Relaxed crystal structures

La3Mo14O30 (P1), relaxed in r2SCAN+U:
{"group": "P1", "cell": {"a": 7.086, "b": 7.844, "c": 10.94, "alpha": 94.56, "beta": 101.51, "gamma": 99.59}, "sites": [["La", "1a", 0, 0, 0], ["La", "1a", 0.0049, 0.593, 0.6667], ["La", "1a", 0.0451, 0.3553, 0.2893], ["Mo", "1a", 0.185, 0.8562, 0.2792], ["Mo", "1a", 0.186, 0.4061, 0.9285], ["Mo", "1a", 0.2015, 0.9685, 0.5725], ["Mo", "1a", 0.5086, 0.6636, 0.5099], ["Mo", "1a", 0.5132, 0.1084, 0.8765], ["Mo", "1a", 0.5134, 0.3868, 0.7006], ["Mo", "1a", 0.5127, 0.8154, 0.0623], ["Mo", "1a", 0.5217, 0.7412, 0.7943], ["Mo", "1a", 0.5233, 0.189, 0.1537], ["Mo", "1a", 0.5277, 0.5475, 0.2472], ["Mo", "1a", 0.5297, 0.2652, 0.44], ["Mo", "1a", 0.8409, 0.9634, 0.3688], ["Mo", "1a", 0.8493, 0.5197, 0.016], ["Mo", "1a", 0.8528, 0.0664, 0.6574], ["O", "1a", 0.0062, 0.1389, 0.515], ["O", "1a", 0.015, 0.5786, 0.8861], ["O", "1a", 0.0174, 0.0452, 0.2382], ["O", "1a", 0.0174, 0.6961, 0.1434], ["O", "1a", 0.0214, 0.891, 0.6994], ["O", "1a", 0.0242, 0.7956, 0.4188], ["O", "1a", 0.0272, 0.3269, 0.0593], ["O", "1a", 0.0278, 0.2358, 0.8071], ["O", "1a", 0.3203, 0.5064, 0.7916], ["O", "1a", 0.3213, 0.6562, 0.3316], ["O", "1a", 0.3234, 0.9498, 0.1404], ["O", "1a", 0.3336, 0.2024, 0.9783], ["O", "1a", 0.3368, 0.7597, 0.6294], ["O", "1a", 0.3507, 0.0405, 0.4299], ["O", "1a", 0.3519, 0.4097, 0.5155], ["O", "1a", 0.3563, 0.8586, 0.8862], ["O", "1a", 0.365, 0.3046, 0.2682], ["O", "1a", 0.3667, 0.5574, 0.0594], ["O", "1a", 0.3731, 0.14, 0.7135], ["O", "1a", 0.6618, 0.3595, 0.8834], ["O", "1a", 0.6618, 0.8003, 0.2412], ["O", "1a", 0.6773, 0.0576, 0.043], ["O", "1a", 0.681, 0.5117, 0.4283], ["O", "1a", 0.6823, 0.631, 0.6861], ["O", "1a", 0.695, 0.9051, 0.5137], ["O", "1a", 0.7061, 0.1717, 0.3287], ["O", "1a", 0.707, 0.9833, 0.8011], ["O", "1a", 0.7093, 0.7239, 0.9571], ["O", "1a", 0.7157, 0.2739, 0.6146], ["O", "1a", 0.7244, 0.428, 0.1596]]}

VMo2O6 (P42/mnm), relaxed in r2SCANh:
{"group": "P4_2/mnm", "cell": {"a": 4.726, "c": 8.552}, "sites": [["V", "2a", 0, 0, 0], ["Mo", "4e", 0, 0, 0.3505], ["O", "4f", 0.2801, 0.2801, 0], ["O", "8j", 0.2892, 0.2892, 0.3299]]}
